RbAg2F3 (Immm)

This crystal was derived from RbNa2F3 (Immm; itself a constructed crystal) by replacing Na by Ag.

Method
We optimised the atoms and lattice with plane-wave PBEsol in our DFT code, keeping the symmetry. We then ran the hybrid HSE06 (our DFT code) and r2SCAN (Quantum ESPRESSO) on the result. For comparison we relaxed it with the machine-learned potential PET-MAD-S 1.6.

Computing times, on virtual CPUs of a shared AMD EPYC server
Method | k-points | One run
PBEsol (our DFT code) | 11×11×11 | 56 s on 1 CPU
r2SCAN (Quantum ESPRESSO) | 11×11×11 | not given
r2SCAN-L (VASP) | 11×11×11 | not given
HSE06 (our DFT code) | 6×6×6 | 52 s on 2 CPUs
HISS (our DFT code) | 6×6×6 | 57 s on 2 CPUs
PET-MAD-S 1.6 | n/a | under 1 s on 1 CPU
One run is the wall time to compute the 6-atom cell from scratch, at fixed geometry with those k-points, plus any analysis of its bands, orbitals and charges, which differs between methods.

Structure
Orthorhombic, Immm (No. 71), with a = 3.444 Å, b = 4.714 Å, c = 12.572 Å
F 2c (0, 0, 1/2), 4j (1/2, 0, 0.1780)
Ag 4i (0, 0, 0.3170)
Rb 2a (0, 0, 0)

Rb has 8 F at 2.82 to 2.92 Å; Ag has 5 F at 2.30 to 2.45 Å.

Stability
At 0 K, PBEsol finds it unstable against strain, though local-orbital LDA in the program SIESTA finds no imaginary vibration at the zone centre.

Properties
Property | Method and value
Band gap (eV) | PBEsol gives 0.11, HSE06 gives 2.05, r2SCAN gives 0.72
Formation energy (eV/atom) | PBEsol gives −1.447, PET-MAD-S 1.6 gives −1.730
Volume per atom (Å³) | PBEsol gives 17.01, PET-MAD-S 1.6 gives 17.15
Highest TO phonon at Γ (cm⁻¹) | PBEsol gives 299, PET-MAD-S 1.6 gives 300

The hybrid HISS in our DFT code disagrees on the band gap, giving 2.92 eV. Local-orbital LDA in the program SIESTA disagrees on the volume per atom, giving 15.68 Å³.